Relaxed point defects in CaAl2C2 (P-3m1)

Each is one defect in a periodic cell, named by the atoms that it adds and removes. Nearby atoms may have rearranged, and its site needn't be the most stable one. Unless it was free, the lattice is the bulk crystal's, which may come from another functional.

One Al vacancy (Al35C36Ca18, charge -3), relaxed in r2SCAN:
89
Lattice="10.3837 0 0 5.1918 8.9925 0 0 0 12.495" pbc="T T T"
Ca 10.381 0.022 0.039
Ca 5.188 3.003 0.009
Ca 8.67 2.981 0.04
Ca 12.092 2.982 0.045
Ca 3.465 5.988 0.007
Ca 6.915 5.99 0.008
Ca 3.409 0.025 0.064
Ca 6.965 0.023 0.062
Ca 10.378 5.936 0.066
C 10.379 1.995 1.585
C 3.446 2.005 1.822
C 6.93 2.003 1.82
C 5.188 4.995 1.811
C 8.648 4.982 1.821
C 12.115 4.979 1.821
C 6.91 7.995 1.819
C 10.381 7.991 1.81
C 13.854 7.996 1.819
Al 5.19 1.008 2.289
Al 3.456 3.993 2.299
Al 6.928 3.992 2.298
Al 5.193 7.002 2.3
Al 8.642 6.987 2.287
Al 12.122 6.988 2.288
Al 1.577 1.088 2.444
Al 8.801 1.083 2.441
Al 10.385 3.817 2.444
Al 3.474 1.956 3.959
Al 6.905 1.957 3.956
Al 5.191 4.996 3.962
Al 8.682 5.028 3.955
Al 12.084 5.027 3.957
Al 6.965 8.002 3.954
Al 10.38 7.99 3.959
Al 13.8 7.999 3.956
C 5.191 0.996 4.436
C 3.461 3.996 4.431
C 6.926 3.995 4.428
C 5.193 7 4.43
C 8.655 6.995 4.43
C 12.113 6.994 4.435
C 1.883 0.91 4.49
C 8.499 0.91 4.493
C 10.383 4.173 4.486
Ca 10.388 0.12 6.02
Ca 8.756 2.945 6.024
Ca 12.026 2.948 6.045
Ca 5.194 2.988 6.228
Ca 6.932 5.998 6.23
Ca 10.383 5.995 6.216
Ca 13.838 6 6.228
Ca 8.655 8.991 6.216
Ca 12.112 8.992 6.214
C 10.379 1.996 8.04
C 5.188 4.994 8.04
C 3.463 1.989 8.057
C 6.911 1.988 8.059
C 8.651 5.002 8.061
C 12.108 5.002 8.058
C 6.928 7.986 8.059
C 10.378 7.99 8.091
C 13.831 7.987 8.058
Al 1.723 1 8.493
Al 5.191 0.99 8.531
Al 8.658 1.001 8.492
Al 3.441 3.985 8.498
Al 6.943 3.983 8.495
Al 10.382 3.99 8.495
Al 5.19 7.019 8.495
Al 8.659 6.997 8.531
Al 12.106 6.998 8.531
Al 3.453 1.995 10.203
Al 6.926 1.994 10.201
Al 10.381 1.996 10.202
Al 5.191 4.995 10.184
Al 8.656 4.99 10.204
Al 12.108 4.989 10.203
Al 6.919 7.998 10.202
Al 10.381 7.991 10.247
Al 13.844 7.997 10.201
C 1.732 1 10.657
C 5.193 1.005 10.696
C 8.654 0.999 10.659
C 3.465 3.998 10.665
C 6.922 3.998 10.665
C 10.386 3.996 10.659
C 5.194 6.994 10.665
C 8.649 6.991 10.695
C 12.12 6.991 10.695

One Al vacancy (Al35C36Ca18, charge -2, atomic moments summing to 0.5 μB), loosely relaxed in r2SCAN:
89
Lattice="10.3837 0 0 5.1918 8.9925 0 0 0 12.495" pbc="T T T"
Ca 6.953 0.017 0.038
Ca 10.388 0.018 0.023
Ca 5.187 3.007 0
Ca 8.671 2.99 0.024
Ca 12.089 2.981 0.039
Ca 3.412 0.025 0.055
Ca 10.379 5.938 0.059
C 10.37 1.99 1.604
C 3.445 2.006 1.829
C 6.923 2.011 1.819
C 5.19 4.996 1.809
C 8.653 4.986 1.822
C 12.113 4.978 1.827
C 6.916 7.998 1.821
C 10.384 7.994 1.81
C 13.855 7.987 1.818
Al 5.189 1.004 2.282
Al 3.459 3.998 2.291
Al 6.932 4.012 2.284
Al 5.208 6.996 2.284
Al 8.648 6.99 2.283
Al 12.118 6.988 2.281
Al 1.584 1.079 2.433
Al 8.761 1.06 2.373
Al 10.381 3.825 2.44
Al 6.894 2.022 3.936
Al 13.846 7.957 3.937
Al 3.474 1.98 3.954
Al 5.19 4.995 3.962
Al 8.683 5.034 3.957
Al 12.096 5.02 3.955
Al 6.966 7.994 3.957
Al 10.382 7.989 3.957
C 5.212 0.994 4.434
C 3.463 3.999 4.433
C 6.931 4.01 4.431
C 5.206 6.996 4.432
C 8.661 7.001 4.433
C 12.123 7.013 4.435
C 1.875 0.912 4.494
C 8.487 0.902 4.465
C 10.382 4.166 4.494
Ca 10.399 0.071 6.102
Ca 12.02 2.945 6.061
Ca 8.729 2.975 6.091
Ca 5.185 2.994 6.244
Ca 6.935 5.997 6.239
Ca 10.382 5.995 6.228
Ca 13.837 5.987 6.243
Ca 8.655 8.988 6.231
Ca 12.095 8.98 6.255
C 10.376 1.993 8.035
C 5.186 4.991 8.04
C 3.462 1.99 8.056
C 6.912 1.99 8.054
C 8.651 4.999 8.055
C 12.107 5 8.056
C 6.924 7.988 8.052
C 10.381 7.992 8.083
C 13.834 7.988 8.052
Al 1.726 1.004 8.499
Al 5.188 0.994 8.535
Al 8.656 1.002 8.504
Al 3.439 3.984 8.502
Al 6.938 3.986 8.503
Al 10.385 3.989 8.501
Al 5.191 7.01 8.504
Al 8.658 6.996 8.532
Al 12.108 6.993 8.535
Al 3.452 1.995 10.204
Al 6.926 1.995 10.202
Al 10.38 1.995 10.203
Al 5.188 4.993 10.186
Al 8.656 4.99 10.202
Al 12.107 4.988 10.203
Al 6.919 7.998 10.2
Al 10.381 7.991 10.243
Al 13.844 7.996 10.201
C 1.73 0.999 10.657
C 5.193 1.005 10.693
C 8.653 0.998 10.66
C 3.463 3.997 10.668
C 6.921 3.997 10.664
C 10.384 3.995 10.659
C 5.193 6.993 10.663
C 8.65 6.992 10.688
C 12.12 6.991 10.693
Ca 3.467 5.986 12.492
Ca 6.92 5.993 12.489

One interstitial C atom (Al36C37Ca18, charge +2), loosely relaxed in r2SCAN:
91
Lattice="10.3837 0 0 5.1918 8.9925 0 0 0 12.495" pbc="T T T"
Ca 6.916 0.004 0.033
Ca 3.461 5.997 0.036
Ca 10.377 5.998 0.034
Ca 5.192 3.001 0.062
Ca 8.647 3.002 0.07
Ca 6.918 5.99 0.059
Ca 8.728 8.949 0.129
Ca 12.107 3.152 0.177
Ca 15.46 8.933 0.157
C 6.914 2.004 1.842
C 5.195 4.994 1.841
C 8.641 4.998 1.842
C 6.913 7.987 1.846
C 10.38 7.994 1.834
C 13.836 7.994 1.845
C 3.462 2.01 1.853
C 10.366 2.009 1.866
C 12.109 5.004 1.856
Al 1.725 1.006 2.292
Al 5.197 1.014 2.328
Al 8.637 1.02 2.336
Al 3.482 4.009 2.342
Al 6.923 3.998 2.33
Al 10.357 4.007 2.342
Al 5.194 6.977 2.335
Al 8.646 6.984 2.33
Al 12.112 6.998 2.311
Al 3.456 1.997 3.988
Al 6.919 2.003 3.998
Al 10.381 2 3.991
Al 5.196 4.995 3.998
Al 8.645 4.997 3.998
Al 12.114 5.005 3.982
Al 6.921 7.998 3.988
Al 10.385 7.992 3.975
Al 13.837 7.99 3.979
C 1.73 1.003 4.475
C 5.194 0.999 4.462
C 8.651 0.998 4.468
C 3.463 4.002 4.469
C 6.924 3.999 4.476
C 10.386 4.006 4.471
C 5.191 6.997 4.463
C 8.657 6.997 4.461
C 12.113 7.001 4.455
Ca 12.116 3.027 6.213
Ca 10.399 5.995 6.233
Ca 13.833 6.001 6.229
Ca 8.683 8.974 6.202
Ca 12.12 8.983 6.235
Ca 15.549 8.972 6.208
Ca 5.194 2.996 6.256
Ca 8.659 2.994 6.257
Ca 6.922 5.993 6.255
C 3.479 2 8.07
C 6.929 1.988 8.069
C 10.387 1.99 8.099
C 5.183 4.989 8.064
C 8.658 4.982 8.068
C 12.112 5.004 8.065
C 6.924 7.95 8.05
C 10.392 7.982 8.06
C 13.833 7.983 8.062
Al 1.75 0.971 8.342
Al 5.233 0.963 8.507
Al 8.631 0.964 8.519
Al 3.448 4.041 8.506
Al 6.924 3.993 8.542
Al 10.402 4.033 8.516
Al 5.143 6.974 8.497
Al 8.707 6.969 8.498
Al 12.116 6.994 8.535
Al 3.651 2.111 10.146
Al 6.923 7.747 10.128
Al 6.922 2.003 10.224
Al 10.211 2.099 10.183
Al 5.2 4.987 10.22
Al 8.643 4.987 10.222
Al 12.115 4.998 10.221
Al 10.387 7.989 10.213
Al 13.842 7.99 10.217
C 1.776 0.935 10.302
C 5.193 0.994 10.688
C 8.654 0.995 10.695
C 3.463 4.005 10.69
C 6.926 3.995 10.697
C 10.388 4.007 10.696
C 5.189 6.991 10.683
C 8.664 6.994 10.686
C 12.118 6.994 10.698
C 1.654 1.096 11.532

One interstitial C atom (Al36C37Ca18, charge +4), loosely relaxed in r2SCAN:
91
Lattice="10.3837 0 0 5.1918 8.9925 0 0 0 12.495" pbc="T T T"
C 10.379 1.515 1.849
C 3.487 2.013 1.81
C 6.888 2.018 1.814
C 5.192 4.954 1.814
C 8.631 4.979 1.803
C 12.134 4.986 1.808
C 10.387 8.014 1.809
C 6.503 8.233 1.84
C 14.23 8.218 1.842
C 15.556 8.982 1.875
Al 5.192 1.032 2.293
Al 3.49 3.979 2.292
Al 6.896 3.981 2.291
Al 10.384 4.18 2.342
Al 8.816 6.898 2.343
Al 11.988 6.919 2.341
Al 1.88 1.086 2.38
Al 8.493 1.09 2.389
Al 5.191 6.81 2.386
Al 3.505 2.023 4.049
Al 10.381 1.955 4.028
Al 8.599 4.963 4.005
Al 12.167 4.967 4
Al 6.885 8.013 4.025
Al 13.88 8.014 4.035
Al 10.387 8.054 4.001
Al 6.87 2.027 4.052
Al 5.191 4.936 4.052
C 10.386 3.976 4.357
C 8.637 7.006 4.354
C 12.141 7.01 4.364
C 1.763 1.017 4.458
C 5.192 1.011 4.46
C 8.621 1.02 4.468
C 3.471 3.991 4.46
C 6.916 3.993 4.459
C 5.195 6.957 4.466
Ca 0 -0.001 6.326
Ca 3.462 0.012 6.293
Ca 6.917 0.013 6.294
Ca 1.742 2.993 6.294
Ca 5.19 2.993 6.332
Ca 8.636 2.993 6.294
Ca 3.471 5.983 6.293
Ca 6.911 5.983 6.294
Ca 10.384 5.997 6.258
C 3.465 2 8.05
C 10.383 2.007 8.038
C 8.657 4.998 8.04
C 12.11 4.999 8.038
C 6.929 7.986 8.038
C 10.383 7.988 8.04
C 13.838 7.989 8.038
C 6.917 2 8.054
C 5.191 4.989 8.052
Al 1.739 1.003 8.52
Al 5.193 0.995 8.529
Al 8.649 1.003 8.522
Al 3.458 4 8.53
Al 6.929 4 8.53
Al 10.386 4.017 8.507
Al 5.192 6.986 8.523
Al 8.67 6.987 8.51
Al 12.102 6.987 8.511
Al 10.384 2.043 10.146
Al 6.963 7.97 10.146
Al 13.808 7.971 10.147
Al 3.474 2.005 10.18
Al 6.912 2.006 10.182
Al 5.193 4.984 10.183
Al 8.657 4.997 10.194
Al 12.113 4.998 10.192
Al 10.385 7.992 10.196
C 1.742 1.004 10.648
C 8.648 1.003 10.65
C 5.194 0.995 10.689
C 3.458 4.002 10.686
C 6.93 4.003 10.685
C 10.388 4.003 10.685
C 5.195 6.988 10.652
C 8.661 6.993 10.687
C 12.112 6.993 10.686
Ca 0.01 0.007 12.061
Ca 3.467 0.027 12.425
Ca 6.926 0.028 12.424
Ca 1.759 2.988 12.422
Ca 8.631 2.987 12.421
Ca 3.489 5.983 12.423
Ca 6.906 5.982 12.424
Ca 10.39 5.997 12.4
Ca 5.194 3.001 12.47

One interstitial C atom (Al36C37Ca18, charge -2), relaxed in r2SCAN:
91
Lattice="10.3837 0 0 5.1918 8.9925 0 0 0 12.495" pbc="T T T"
Ca 3.403 0.043 0.01
Ca 5.21 2.998 0.036
Ca 10.377 5.946 0.011
Ca 6.908 6.001 0.005
Ca 13.842 6.033 0.036
Ca 10.342 0.102 0.081
Ca 8.703 2.929 0.078
C 10.823 2.266 1.121
C 3.49 2.015 1.842
C 5.192 5.012 1.82
C 8.652 4.967 1.817
C 12.131 5.033 1.845
C 6.888 8.025 1.818
C 10.343 7.982 1.84
C 6.808 1.977 1.863
C 13.756 7.922 1.864
C 9.961 1.767 2.101
Al 1.725 1.086 2.226
Al 10.445 3.967 2.225
Al 5.142 0.989 2.302
Al 3.458 4.009 2.282
Al 6.915 3.975 2.289
Al 5.157 7.022 2.29
Al 8.625 6.991 2.28
Al 12.068 6.977 2.302
Al 8.37 0.846 2.388
Al 8.658 4.97 3.936
Al 6.888 8.031 3.935
Al 10.242 1.936 4.029
Al 3.431 2.015 3.963
Al 6.835 2.01 4.016
Al 5.182 5.005 3.96
Al 12.1 4.985 3.964
Al 13.797 7.933 4.016
Al 10.344 7.987 3.978
C 1.688 1.037 4.395
C 3.459 4.013 4.445
C 6.909 4.002 4.44
C 10.381 3.967 4.404
C 5.173 7.003 4.444
C 8.618 6.992 4.427
C 8.528 0.944 4.547
C 5.133 0.993 4.475
C 12.065 6.973 4.476
Ca 3.438 0.009 6.244
Ca 12.091 3 6.229
Ca 6.918 6.005 6.218
Ca 10.368 5.99 6.243
Ca 5.164 3.01 6.255
Ca 8.615 3.001 6.273
Ca 13.827 5.983 6.26
Ca 12.079 8.988 6.258
Ca 15.544 8.983 6.272
C 3.469 2.012 8.032
C 10.379 2.009 8.038
C 5.198 5.012 8.031
C 8.645 5.006 8.039
C 12.117 5.017 8.032
C 6.913 7.998 8.035
C 6.921 2.012 8.068
C 10.372 8.001 8.066
C 13.844 8.007 8.067
Al 1.729 1.015 8.526
Al 5.203 1.008 8.53
Al 8.665 1.021 8.546
Al 3.473 4.018 8.515
Al 6.923 4.018 8.532
Al 10.387 4.006 8.531
Al 5.196 7.003 8.533
Al 8.641 7.001 8.533
Al 12.116 7.021 8.53
Al 3.486 2.009 10.173
Al 6.932 2.021 10.221
Al 5.202 5.015 10.208
Al 8.663 4.993 10.218
Al 12.124 5.03 10.174
Al 6.913 8.021 10.215
Al 10.368 7.999 10.216
Al 13.857 8.006 10.22
Al 10.408 2.023 10.279
C 1.776 1.016 10.605
C 3.499 4.032 10.603
C 10.41 4.044 10.611
C 5.205 1.012 10.674
C 8.659 1.013 10.678
C 6.93 4.019 10.666
C 5.203 7.011 10.665
C 8.646 7.003 10.674
C 12.117 7.017 10.674
Ca 1.918 3.118 12.34
Ca 12.077 8.986 12.481

One interstitial C atom (Al36C37Ca18, charge -4), loosely relaxed in r2SCAN:
91
Lattice="10.3837 0 0 5.1918 8.9925 0 0 0 12.495" pbc="T T T"
Ca 1.738 2.991 0.029
Ca 5.19 3 0.021
Ca 8.65 2.99 0.022
Ca 6.923 5.995 0.024
Ca 10.379 5.975 0.011
Ca 13.834 6.003 0.02
Ca 8.662 8.985 0.022
Ca 12.11 8.979 0.014
C 10.386 2.072 1.609
C 7.051 7.926 1.58
C 13.702 7.915 1.626
C 3.465 1.999 1.835
C 6.94 1.985 1.835
C 5.191 5.024 1.834
C 8.65 4.973 1.827
C 12.109 4.966 1.823
C 10.376 7.994 1.822
Al 5.191 7.141 2.248
Al 1.688 0.948 2.266
Al 8.726 0.93 2.253
Al 5.201 0.999 2.297
Al 3.47 4.005 2.294
Al 6.92 3.997 2.294
Al 10.385 3.965 2.283
Al 8.654 6.991 2.26
Al 12.093 6.977 2.263
C 10.385 0.011 3.118
Al 8.656 4.993 3.947
Al 12.106 4.986 3.947
Al 10.375 7.991 3.945
Al 10.383 1.856 4.004
Al 3.482 2.013 3.982
Al 6.924 1.999 3.982
Al 5.19 5.026 3.958
Al 13.886 8.049 3.971
Al 6.852 8.069 3.985
C 5.201 0.997 4.419
C 3.466 4.024 4.418
C 6.926 4.018 4.414
C 10.385 3.966 4.41
C 8.635 7.006 4.406
C 12.11 6.992 4.409
C 1.875 1.081 4.626
C 5.19 6.925 4.617
C 8.525 1.066 4.67
Ca 3.468 0.014 6.229
Ca 6.912 0.007 6.222
Ca 1.746 2.991 6.226
Ca 5.197 3.015 6.229
Ca 8.649 2.997 6.221
Ca 6.924 6.001 6.215
Ca 10.384 5.995 6.222
Ca 13.838 6.001 6.208
Ca 15.562 8.984 6.262
C 3.464 1.994 8.086
C 6.913 1.998 8.09
C 10.38 1.993 8.075
C 5.19 4.98 8.08
C 8.649 4.986 8.063
C 12.11 4.986 8.066
C 6.919 7.986 8.068
C 10.38 7.988 8.062
C 13.844 7.987 8.075
Al 1.734 1.002 8.532
Al 5.194 1.002 8.531
Al 8.647 1.006 8.53
Al 3.462 3.999 8.528
Al 6.923 4 8.53
Al 10.385 4 8.52
Al 5.194 6.986 8.529
Al 8.655 6.991 8.52
Al 12.113 6.994 8.52
Al 3.463 2 10.216
Al 6.921 2 10.217
Al 10.383 2.006 10.208
Al 5.192 4.993 10.216
Al 8.652 4.995 10.205
Al 12.113 4.994 10.208
Al 6.928 7.986 10.205
Al 10.383 7.991 10.206
Al 13.842 7.99 10.205
C 8.662 6.996 10.649
C 1.733 1.005 10.66
C 5.194 1.005 10.676
C 8.657 1.006 10.665
C 3.466 4.008 10.669
C 6.926 4.007 10.672
C 10.385 4.013 10.653
C 5.196 7 10.662
C 12.113 6.998 10.652
Ca 0.016 0.011 12.473

One interstitial C atom (Al36C37Ca18, charge +1, atomic moments summing to 0.5 μB), loosely relaxed in r2SCAN:
91
Lattice="10.3837 0 0 5.1918 8.9925 0 0 0 12.495" pbc="T T T"
Ca 3.425 0.031 0.019
Ca 6.894 0.009 0.014
Ca 5.196 3.003 0.048
Ca 3.465 5.989 0.026
Ca 10.362 6.016 0.019
Ca 8.653 2.99 0.063
Ca 6.92 5.991 0.05
Ca 12.095 3.125 0.155
Ca 15.423 8.928 0.168
C 3.449 2.011 1.843
C 6.904 2.004 1.84
C 5.186 4.993 1.841
C 8.641 5.003 1.841
C 10.369 7.997 1.827
C 10.347 2.011 1.89
C 12.101 5.006 1.85
C 6.899 7.987 1.852
C 13.824 7.99 1.862
Al 1.71 1.005 2.284
Al 5.178 1.003 2.31
Al 8.623 1.016 2.347
Al 3.467 4.008 2.33
Al 6.919 4.001 2.321
Al 10.356 4.008 2.342
Al 5.186 6.977 2.337
Al 8.64 7.005 2.308
Al 12.099 7.003 2.313
Al 3.445 1.995 3.984
Al 6.903 2.002 3.997
Al 10.374 2.001 3.991
Al 5.187 4.995 3.999
Al 8.64 5.007 3.996
Al 12.106 5.005 3.98
Al 6.915 7.999 3.984
Al 10.377 7.994 3.977
Al 13.828 7.99 3.985
C 1.723 1.001 4.479
C 5.183 1 4.458
C 8.639 0.999 4.48
C 3.455 4.002 4.461
C 6.917 4.001 4.465
C 10.378 4.01 4.477
C 5.183 6.997 4.469
C 8.651 7.002 4.459
C 12.104 6.997 4.464
Ca 12.12 3.015 6.224
Ca 10.392 5.989 6.246
Ca 13.839 5.999 6.236
Ca 8.682 8.979 6.215
Ca 12.126 8.984 6.241
Ca 15.561 8.985 6.232
Ca 5.197 3 6.255
Ca 8.655 2.999 6.262
Ca 6.926 5.993 6.253
C 3.514 2.011 8.033
C 6.949 1.995 8.057
C 10.409 1.978 8.138
C 5.197 4.999 8.06
C 8.667 4.977 8.069
C 12.118 4.994 8.062
C 6.939 7.955 8.06
C 10.403 7.978 8.063
C 13.841 7.984 8.062
Al 1.78 0.988 8.41
Al 5.257 0.964 8.491
Al 8.658 0.977 8.538
Al 3.462 4.035 8.5
Al 6.931 3.994 8.535
Al 10.406 4 8.545
Al 5.16 6.985 8.509
Al 8.711 6.964 8.503
Al 12.126 6.985 8.54
Al 3.682 2.079 10.118
Al 6.947 7.79 10.135
Al 6.939 2.002 10.219
Al 5.206 4.99 10.216
Al 8.658 4.98 10.224
Al 12.119 4.989 10.221
Al 10.396 7.988 10.219
Al 13.849 7.993 10.223
Al 10.272 2.046 10.257
C 2.05 0.873 10.377
C 5.241 0.993 10.678
C 8.63 0.988 10.692
C 3.476 3.992 10.678
C 6.933 3.997 10.69
C 10.393 4.013 10.696
C 5.203 6.994 10.685
C 8.673 6.974 10.691
C 12.13 6.986 10.7
C 1.355 1.163 11.459

One interstitial C atom (Al36C37Ca18, charge +3, atomic moments summing to 0.3 μB), loosely relaxed in r2SCAN:
91
Lattice="10.3837 0 0 5.1918 8.9925 0 0 0 12.495" pbc="T T T"
C 10.388 1.526 1.847
C 3.493 2.015 1.814
C 6.887 2.016 1.819
C 5.19 4.957 1.82
C 8.623 4.968 1.801
C 12.128 4.96 1.8
C 10.368 8.018 1.795
C 6.511 8.238 1.844
C 14.252 8.232 1.832
C 10.382 0.004 1.878
Al 5.19 1.022 2.285
Al 3.482 3.981 2.288
Al 6.897 3.98 2.292
Al 10.381 4.171 2.337
Al 8.804 6.902 2.326
Al 11.977 6.915 2.3
Al 1.887 1.09 2.379
Al 8.501 1.091 2.382
Al 5.195 6.82 2.379
Al 3.51 2.025 4.045
Al 6.871 2.023 4.046
Al 10.385 1.961 4.019
Al 5.19 4.938 4.047
Al 8.6 4.964 3.999
Al 12.16 4.968 3.986
Al 6.892 8.011 4.016
Al 10.384 8.044 3.983
Al 13.874 8.011 4.016
C 10.381 3.981 4.367
C 8.637 6.999 4.36
C 12.138 7.005 4.354
C 1.767 1.019 4.458
C 5.194 1.005 4.459
C 8.626 1.02 4.463
C 3.47 3.996 4.46
C 6.913 3.991 4.461
C 5.195 6.963 4.462
Ca 10.384 5.997 6.245
Ca 3.465 0.01 6.288
Ca 6.916 0.007 6.284
Ca 1.743 2.994 6.289
Ca 5.19 2.995 6.331
Ca 8.637 2.994 6.289
Ca 3.468 5.985 6.284
Ca 6.914 5.984 6.287
Ca 5.191 8.989 6.316
C 10.383 2.006 8.035
C 8.655 4.998 8.044
C 12.11 4.997 8.038
C 6.929 7.987 8.037
C 10.383 7.988 8.038
C 13.838 7.99 8.035
C 3.466 2.001 8.054
C 6.916 2.001 8.055
C 5.192 4.99 8.056
Al 1.74 1.004 8.521
Al 5.194 0.995 8.533
Al 8.647 1.004 8.523
Al 3.46 4.001 8.534
Al 6.927 3.999 8.535
Al 10.385 4.017 8.508
Al 5.192 6.986 8.521
Al 8.672 6.986 8.51
Al 12.101 6.986 8.511
Al 10.384 2.043 10.148
Al 6.962 7.971 10.149
Al 13.807 7.972 10.149
Al 3.471 2.001 10.196
Al 6.915 1.999 10.196
Al 5.189 4.989 10.198
Al 8.654 4.996 10.199
Al 12.117 4.996 10.196
Al 10.385 7.996 10.198
C 1.737 1.003 10.644
C 8.654 1.002 10.644
C 5.195 6.994 10.646
C 5.194 0.996 10.684
C 3.459 3.999 10.685
C 6.93 4.001 10.686
C 10.388 4.006 10.681
C 8.663 6.992 10.68
C 12.11 6.992 10.674
Ca 0.008 0.006 12.074
Ca 1.746 2.991 12.447
Ca 8.641 2.989 12.443
Ca 6.913 5.994 12.449
Ca 10.398 6.007 12.417
Ca 3.461 0.008 12.454
Ca 5.193 2.999 12.476
Ca 13.849 6.008 12.465
Ca 12.127 8.986 12.467

One interstitial C atom (Al36C37Ca18, charge -1, atomic moments summing to 0.5 μB), loosely relaxed in r2SCAN:
91
Lattice="10.3837 0 0 5.1918 8.9925 0 0 0 12.495" pbc="T T T"
Ca 3.417 0.039 0.001
Ca 10.37 0.064 0.025
Ca 5.214 2.992 0.033
Ca 6.913 5.996 0.002
Ca 13.844 6.033 0.022
Ca 8.686 2.949 0.061
C 10.815 2.241 1.127
C 3.489 2.013 1.845
C 5.186 5.014 1.818
C 8.645 4.969 1.811
C 12.125 5.014 1.832
C 6.892 8.02 1.815
C 10.35 7.981 1.834
C 6.816 1.982 1.856
C 13.772 7.946 1.853
C 9.986 1.765 2.109
Al 1.744 1.061 2.239
Al 10.417 4.01 2.243
Al 5.146 0.99 2.303
Al 3.462 4.003 2.285
Al 6.905 3.98 2.291
Al 5.163 7.022 2.292
Al 8.628 6.993 2.279
Al 12.071 6.978 2.3
Al 8.363 0.866 2.408
Al 8.643 4.974 3.947
Al 6.892 8.022 3.944
Al 3.438 2.013 3.972
Al 6.829 2.018 4.027
Al 5.177 5.007 3.965
Al 12.104 4.978 3.965
Al 13.804 7.934 4.019
Al 10.347 7.983 3.979
Al 10.267 1.918 4.055
C 1.7 1.028 4.404
C 3.456 4.011 4.447
C 6.902 4.006 4.442
C 10.371 3.957 4.39
C 5.175 7.004 4.444
C 8.62 6.989 4.426
C 8.532 0.95 4.544
C 5.138 0.989 4.473
C 12.071 6.968 4.464
Ca 3.441 0.007 6.249
Ca 12.1 2.999 6.242
Ca 6.916 6.005 6.228
Ca 10.365 5.995 6.245
Ca 5.162 3.011 6.263
Ca 8.611 3.004 6.275
Ca 13.829 5.982 6.263
Ca 12.076 8.988 6.26
Ca 15.546 8.973 6.285
C 3.466 2.013 8.038
C 10.378 2.01 8.039
C 5.197 5.013 8.038
C 8.642 5.008 8.039
C 12.116 5.018 8.031
C 6.912 8.001 8.043
C 6.919 2.012 8.067
C 10.372 8.001 8.064
C 13.843 8.007 8.066
Al 1.728 1.017 8.527
Al 5.201 1.008 8.527
Al 8.659 1.021 8.542
Al 3.471 4.02 8.52
Al 6.921 4.016 8.531
Al 10.382 4.012 8.524
Al 5.192 7.003 8.535
Al 8.642 7.002 8.53
Al 12.113 7.022 8.526
Al 3.485 2.007 10.174
Al 6.929 2.02 10.216
Al 5.201 5.012 10.207
Al 8.657 4.997 10.211
Al 12.119 5.034 10.17
Al 6.919 8.015 10.207
Al 10.37 8.001 10.212
Al 13.849 8.009 10.212
Al 10.401 2.03 10.251
C 1.76 1.018 10.624
C 3.492 4.032 10.613
C 10.403 4.045 10.612
C 5.202 1.013 10.676
C 8.661 1.018 10.686
C 6.927 4.018 10.672
C 5.198 7.014 10.677
C 8.646 7.006 10.675
C 12.116 7.019 10.675
Ca 1.918 3.123 12.331
Ca 10.372 5.962 12.488
Ca 12.076 8.989 12.476

One interstitial C atom (Al36C37Ca18, charge -3, atomic moments summing to 0.5 μB), loosely relaxed in r2SCAN:
91
Lattice="10.3837 0 0 5.1918 8.9925 0 0 0 12.495" pbc="T T T"
Ca 1.729 2.99 0.03
Ca 5.188 2.997 0.022
Ca 8.655 3.003 0.021
Ca 6.936 5.993 0.02
Ca 10.387 5.983 0.005
Ca 13.845 6 0.021
Ca 8.652 8.985 0.022
Ca 12.114 8.99 0.017
C 10.378 2.117 1.611
C 7.058 7.914 1.604
C 13.778 7.959 1.694
C 3.454 1.994 1.831
C 6.929 1.99 1.831
C 5.188 5.014 1.834
C 8.649 4.982 1.827
C 12.124 4.996 1.818
C 10.399 7.997 1.818
Al 1.662 0.945 2.262
Al 5.196 1 2.294
Al 8.712 0.987 2.276
Al 3.466 4.003 2.294
Al 6.922 3.999 2.294
Al 10.39 4 2.266
Al 8.676 6.986 2.256
Al 12.119 6.995 2.287
Al 5.224 7.082 2.27
C 10.384 0.003 3.121
Al 8.654 4.993 3.947
Al 12.11 4.99 3.948
Al 10.379 7.992 3.949
Al 10.35 1.911 3.977
Al 3.457 1.998 3.956
Al 6.9 2.006 3.987
Al 5.186 4.993 3.976
Al 6.864 8.007 3.965
Al 13.913 8.05 3.979
C 5.177 0.996 4.425
C 3.452 3.998 4.424
C 6.927 4.01 4.414
C 10.388 3.978 4.409
C 8.647 7.002 4.411
C 12.121 6.998 4.413
C 1.798 1.034 4.55
C 8.518 1.079 4.643
C 5.197 6.877 4.627
Ca 3.464 0.002 6.224
Ca 6.919 0.008 6.22
Ca 1.734 2.993 6.222
Ca 5.19 3.01 6.236
Ca 8.636 3.003 6.223
Ca 3.464 6.002 6.211
Ca 6.921 5.988 6.22
Ca 10.387 5.997 6.221
Ca 5.185 8.981 6.252
C 3.46 1.994 8.071
C 6.914 1.997 8.084
C 10.38 1.996 8.064
C 5.189 4.983 8.083
C 8.648 4.988 8.063
C 12.113 4.988 8.06
C 6.92 7.987 8.064
C 10.38 7.989 8.061
C 13.843 7.99 8.071
Al 1.731 1.001 8.53
Al 5.193 1.002 8.529
Al 8.65 1.004 8.529
Al 3.462 3.999 8.529
Al 6.921 3.998 8.532
Al 10.384 4.001 8.521
Al 5.193 6.988 8.529
Al 8.655 6.991 8.523
Al 12.115 6.994 8.521
Al 3.461 1.998 10.215
Al 6.921 2.002 10.213
Al 10.383 2.005 10.206
Al 5.192 4.992 10.215
Al 8.655 4.996 10.205
Al 12.113 4.993 10.206
Al 6.926 7.988 10.206
Al 10.383 7.991 10.208
Al 13.845 7.993 10.205
C 1.733 1.003 10.662
C 5.195 1.003 10.677
C 8.656 1.006 10.671
C 3.464 4.005 10.675
C 6.928 4.005 10.675
C 10.387 4.01 10.652
C 5.195 6.997 10.671
C 8.662 6.996 10.653
C 12.117 6.998 10.665
Ca 0.009 0.013 12.484
